Relaxed structures: Re(0001) on MoN(0001) (δ-MoN structure)

The metal film is strained to fit the substrate, and the learned potential PET-MAD placed it. DFT then relaxed the substrate's upper half and the film's two nearest planes, with the rest of the film rigid.

The substrate's slab alone (48 Mo and 48 N atoms), relaxed in r2SCAN+rVV10:
96
Lattice="-8.5851 4.9566 0 0 -9.9133 0 0 0 29.924" pbc="T T F"
N -1.439 -9.08 5.5
N -2.871 -6.617 5.509
N -7.153 -4.122 5.507
N -4.301 -4.123 5.5
N -1.429 -4.122 5.507
N -5.732 -1.66 5.509
N -0.009 -1.66 5.509
N -7.163 0.833 5.5
N -4.291 0.835 5.507
Mo -1.475 -7.459 6.607
Mo -5.726 -4.912 6.609
Mo -0.003 -4.912 6.609
Mo -7.111 -2.505 6.612
Mo -4.337 -2.502 6.607
Mo -1.388 -2.505 6.612
Mo -2.865 0.045 6.609
Mo -7.198 2.454 6.607
Mo -4.25 2.451 6.612
Mo -2.863 -4.957 6.669
Mo -5.725 0 6.669
Mo -0.001 0 6.669
N -8.582 -1.658 7.914
N -2.858 -1.658 7.914
N -5.72 3.298 7.914
N -1.452 -9.073 8.061
N -2.861 -6.61 8.106
N -7.145 -4.136 8.093
N -4.314 -4.116 8.061
N -1.422 -4.136 8.093
N -5.722 -1.653 8.106
N -7.176 0.84 8.061
N -4.283 0.821 8.093
N -8.584 3.303 8.106
Mo -7.264 -2.44 9.449
Mo -1.541 -2.44 9.449
Mo -4.403 2.517 9.449
Mo -0.07 -9.855 9.484
Mo -1.311 -7.408 9.453
Mo -5.675 -5.083 9.457
Mo -2.931 -4.899 9.484
Mo -4.173 -2.451 9.453
Mo -8.537 -0.127 9.457
Mo -2.813 -0.127 9.457
Mo -5.793 0.058 9.484
Mo -7.034 2.506 9.453
N -5.723 -3.304 10.747
N 0 -3.304 10.747
N -2.862 1.652 10.747
N 0 -8.262 10.925
N -4.292 -5.782 10.925
N -1.432 -5.782 10.925
N -2.862 -3.305 10.925
N -7.154 -0.826 10.925
N -4.293 -0.826 10.925
N -1.43 -0.826 10.925
N -5.723 1.651 10.925
N -7.155 4.131 10.925
Mo -1.497 -7.503 12.273
Mo -8.558 -4.97 12.286
Mo -2.834 -4.97 12.286
Mo -5.742 -4.822 12.288
Mo -0.018 -4.822 12.288
Mo -7.106 -2.539 12.268
Mo -4.358 -2.546 12.273
Mo -1.383 -2.539 12.268
Mo -5.696 -0.013 12.286
Mo -2.88 0.134 12.288
Mo -7.22 2.41 12.273
Mo -4.244 2.418 12.268
N -1.416 -9.075 13.703
N -5.732 -6.589 13.673
N -0.009 -6.589 13.673
N -4.278 -4.118 13.703
N -2.87 -1.632 13.673
N -7.14 0.839 13.703
N -7.16 -4.117 13.761
N -1.436 -4.117 13.761
N -4.298 0.839 13.761
Mo -4.27 -7.38 14.991
Mo -7.132 -2.423 14.991
Mo -1.408 -2.423 14.991
Mo -0.019 -9.861 15.108
Mo -1.427 -7.441 15.075
Mo -5.686 -4.937 15.077
Mo -2.881 -4.904 15.108
Mo -4.289 -2.484 15.075
Mo -8.548 0.019 15.077
Mo -2.824 0.019 15.077
Mo -5.743 0.053 15.108
Mo -7.151 2.472 15.075
N -2.868 -6.594 16.066
N -5.73 -1.638 16.066
N -0.007 -1.638 16.066
N -1.425 -9.054 16.213
N -4.287 -4.097 16.213
N -7.148 0.859 16.213

The strained film alone (52 Re atoms), relaxed in r2SCAN+rVV10:
52
Lattice="-8.5851 4.9566 0 0 -9.9133 0 0 0 29.924" pbc="T T F"
Re -0.404 -6.761 18.444
Re -3.046 -5.998 18.444
Re -5.687 -5.236 18.444
Re -8.329 -4.473 18.444
Re -1.064 -4.092 18.444
Re -3.706 -3.329 18.444
Re -6.348 -2.567 18.444
Re -1.725 -1.423 18.444
Re -4.366 -0.66 18.444
Re -7.008 0.102 18.444
Re -2.385 1.246 18.444
Re -5.027 2.009 18.444
Re -7.668 2.771 18.444
Re -1.946 -7.143 20.536
Re -4.588 -6.38 20.536
Re -7.229 -5.618 20.536
Re -2.607 -4.474 20.536
Re -5.248 -3.712 20.536
Re -7.89 -2.949 20.536
Re -0.626 -2.568 20.536
Re -3.267 -1.805 20.536
Re -5.909 -1.043 20.536
Re -8.55 -0.28 20.536
Re -1.286 0.101 20.536
Re -3.928 0.864 20.536
Re -6.569 1.626 20.536
Re -0.405 -6.762 22.83
Re -3.047 -5.999 22.83
Re -5.688 -5.236 22.83
Re -8.33 -4.474 22.83
Re -1.066 -4.093 22.83
Re -3.707 -3.33 22.83
Re -6.349 -2.567 22.83
Re -1.726 -1.424 22.83
Re -4.368 -0.661 22.83
Re -7.009 0.102 22.83
Re -2.387 1.245 22.83
Re -5.028 2.008 22.83
Re -7.67 2.77 22.83
Re -1.946 -7.143 25.055
Re -4.588 -6.38 25.055
Re -7.229 -5.618 25.055
Re -2.607 -4.474 25.055
Re -5.248 -3.711 25.055
Re -7.89 -2.949 25.055
Re -0.626 -2.568 25.055
Re -3.267 -1.805 25.055
Re -5.909 -1.042 25.055
Re -8.55 -0.28 25.055
Re -1.286 0.101 25.055
Re -3.928 0.864 25.055
Re -6.569 1.626 25.055
